Relaxed point defects in SrAg9Zn2 (I41/amd)

Each is one defect in a periodic cell, named by the atoms that it adds and removes. Nearby atoms may have rearranged, and its site needn't be the most stable one. Unless it was free, the lattice is the bulk crystal's, which may come from another functional.

One Sr vacancy (Ag54Sr5Zn12), relaxed in PBEsol:
71
Lattice="0 11.1056 0 5.5528 -5.5528 10.7184 22.2112 0 21.4368" pbc="T T T"
Ag 1.354 0.521 1.321
Ag 1.354 5.031 1.321
Ag 2.235 6.978 3.099
Ag 2.235 9.681 3.099
Ag 2.262 1.42 4.036
Ag 2.262 4.132 4.036
Ag 4.194 -0.527 4.89
Ag 4.194 6.08 4.89
Ag 5.553 8.329 6.252
Zn 5.553 0.003 7.145
Zn 5.553 5.549 7.145
Ag 7.802 6.971 7.614
Ag 7.802 9.688 7.614
Ag 5.553 2.776 8.035
Zn 8.362 2.776 8.921
Ag 6.904 0.542 9.406
Ag 6.904 5.011 9.406
Sr 5.553 -2.776 9.826
Ag 8.846 -1.417 10.258
Ag 8.846 6.97 10.258
Ag 8.851 1.422 11.184
Ag 8.851 4.13 11.184
Ag 11.106 8.329 11.612
Zn 8.339 -2.776 12.508
Ag 9.747 -0.517 12.965
Ag 12.465 -0.517 12.965
Ag 9.747 6.07 12.965
Ag 12.465 6.07 12.965
Sr 11.106 2.776 13.397
Ag 14.396 6.973 14.755
Ag 14.396 9.685 14.755
Sr 11.106 -2.776 15.185
Ag 12.464 0.527 15.609
Ag 12.464 5.026 15.609
Zn 13.885 2.776 16.079
Ag 15.299 0.524 16.534
Ag 15.299 5.029 16.534
Sr 16.658 8.329 16.971
Ag 13.358 -4.135 17.407
Ag 13.358 -1.417 17.407
Sr 16.658 2.776 18.757
Ag 15.302 -0.514 19.187
Ag 18.014 -0.514 19.187
Ag 15.302 6.067 19.187
Ag 18.014 6.067 19.187
Zn 19.402 8.329 19.639
Ag 16.658 -2.776 20.541
Ag 18.918 1.417 20.976
Ag 18.918 4.135 20.976
Zn 16.658 0.01 21.433
Zn 16.658 5.543 21.433
Ag 18.913 -1.422 21.902
Ag 18.913 6.975 21.902
Ag 20.857 0.521 22.758
Ag 20.857 5.031 22.758
Zn 19.425 2.776 23.227
Ag 22.211 2.776 24.119
Ag 19.977 -4.128 24.535
Ag 19.977 -1.425 24.535
Zn 22.211 0.033 25.021
Zn 22.211 5.52 25.021
Ag 22.211 -2.776 25.906
Zn 24.984 -2.776 26.797
Ag 23.57 -0.524 27.253
Ag 23.57 6.077 27.253
Ag 25.512 1.417 28.126
Ag 25.512 4.135 28.126
Ag 25.515 -4.135 29.051
Ag 25.515 -1.418 29.051
Ag 26.413 0.542 30.843
Ag 26.413 5.011 30.843

One Ag vacancy (Ag53Sr6Zn12), relaxed in PBEsol:
71
Lattice="0 11.1056 0 5.5528 -5.5528 10.7184 22.2112 0 21.4368" pbc="T T T"
Ag 1.365 5.029 1.337
Ag 2.267 7.035 3.079
Ag 2.212 9.784 3.058
Ag 2.259 1.439 4.034
Ag 2.242 4.155 4.035
Ag 4.195 -0.509 4.878
Ag 4.185 6.091 4.888
Zn 2.767 -2.755 5.337
Ag 5.549 8.337 6.239
Zn 5.554 0.006 7.128
Zn 5.549 5.561 7.139
Ag 7.806 6.977 7.639
Ag 7.799 9.685 7.597
Ag 5.556 2.77 8.024
Zn 8.321 2.776 8.934
Ag 6.906 0.505 9.393
Ag 6.894 5.016 9.402
Sr 5.566 -2.789 9.836
Ag 8.829 -1.48 10.262
Ag 8.76 6.9 10.358
Zn 11.109 5.535 10.732
Ag 8.861 1.412 11.164
Ag 8.827 4.134 11.19
Ag 11.106 8.311 11.615
Zn 8.27 -2.809 12.522
Ag 9.749 -0.518 12.969
Ag 12.469 -0.542 12.958
Ag 9.734 6.088 12.957
Ag 12.474 6.083 12.966
Sr 11.104 2.788 13.39
Ag 14.414 6.985 14.748
Ag 14.413 9.706 14.747
Sr 11.11 -2.774 15.185
Ag 12.46 0.534 15.613
Ag 12.472 5.036 15.602
Zn 13.891 2.783 16.072
Ag 15.299 0.538 16.548
Ag 15.308 5.041 16.547
Sr 16.653 8.345 16.985
Ag 13.37 -4.129 17.4
Ag 13.366 -1.413 17.393
Sr 16.645 2.759 18.783
Ag 15.283 -0.513 19.215
Ag 18.002 -0.505 19.191
Ag 15.29 6.053 19.209
Ag 18.006 6.054 19.185
Zn 19.408 8.33 19.642
Ag 16.666 -2.779 20.539
Ag 18.955 1.39 21.009
Ag 18.924 4.109 20.972
Zn 16.651 5.503 21.428
Ag 18.951 -1.419 21.918
Ag 18.894 6.962 21.883
Sr 22.211 8.319 22.315
Ag 21.034 0.505 22.715
Ag 20.861 5.044 22.761
Zn 19.508 2.755 23.21
Ag 22.228 2.778 24.138
Ag 19.939 -4.103 24.529
Ag 20.014 -1.373 24.544
Zn 22.243 0.083 24.989
Zn 22.213 5.612 25.005
Ag 22.223 -2.747 25.895
Ag 23.571 -0.513 27.245
Ag 23.565 6.098 27.252
Ag 25.507 1.422 28.127
Ag 25.495 4.141 28.117
Ag 25.503 -4.124 29.045
Ag 25.512 -1.417 29.031
Ag 26.404 0.518 30.822
Ag 26.406 5.016 30.808

One Zn vacancy (Ag54Sr6Zn11), relaxed in PBEsol:
71
Lattice="0 11.1056 0 5.5528 -5.5528 10.7184 22.2112 0 21.4368" pbc="T T T"
Ag 1.361 5.049 1.318
Ag 1.339 0.54 1.359
Ag 2.256 6.994 3.1
Ag 2.168 9.722 3.153
Ag 2.168 1.383 3.993
Ag 2.256 4.112 4.046
Ag 4.187 -0.514 4.887
Ag 4.193 6.076 4.895
Ag 5.553 8.336 6.236
Zn 5.553 0.042 7.12
Zn 5.553 5.576 7.154
Ag 7.815 6.982 7.621
Ag 7.796 9.697 7.588
Ag 5.553 2.768 8.025
Zn 8.329 2.776 8.932
Ag 6.911 0.526 9.377
Ag 6.908 5.036 9.409
Sr 5.553 -2.775 9.823
Ag 8.844 -1.429 10.243
Ag 8.863 6.961 10.276
Zn 11.106 5.51 10.744
Ag 8.866 1.408 11.164
Ag 8.807 4.12 11.22
Ag 11.106 8.322 11.628
Zn 8.321 -2.772 12.505
Ag 9.746 -0.523 12.969
Ag 12.465 -0.523 12.969
Ag 9.74 6.067 12.977
Ag 12.472 6.067 12.977
Sr 11.106 2.786 13.404
Ag 14.49 6.936 14.711
Ag 14.403 9.665 14.764
Sr 11.106 -2.786 15.178
Ag 12.465 0.523 15.613
Ag 12.472 5.039 15.605
Zn 13.89 2.772 16.077
Ag 15.298 0.503 16.546
Ag 15.319 5.013 16.505
Sr 16.658 8.339 16.975
Ag 13.404 -4.12 17.362
Ag 13.345 -1.408 17.418
Sr 16.658 2.775 18.759
Ag 15.3 -0.526 19.206
Ag 18.017 -0.526 19.206
Ag 15.304 6.069 19.173
Ag 18.013 6.069 19.173
Zn 19.435 8.329 19.65
Ag 16.658 -2.768 20.557
Ag 18.901 1.408 20.994
Ag 18.92 4.123 20.961
Zn 16.658 5.529 21.428
Ag 18.957 -1.432 21.938
Ag 18.898 6.961 21.883
Sr 22.211 8.32 22.326
Ag 20.872 0.54 22.796
Ag 20.851 5.049 22.754
Zn 19.443 2.781 23.224
Ag 22.211 2.804 24.073
Ag 19.956 -4.112 24.537
Ag 20.043 -1.383 24.59
Zn 22.211 5.553 25.01
Ag 22.211 -2.804 25.946
Zn 24.98 -2.781 26.795
Ag 23.551 -0.54 27.223
Ag 23.572 6.056 27.265
Ag 25.466 1.432 28.081
Ag 25.524 4.145 28.137
Ag 25.521 -1.408 29.025
Ag 25.502 -4.123 29.058
Ag 26.406 0.526 30.813
Ag 26.409 5.036 30.846
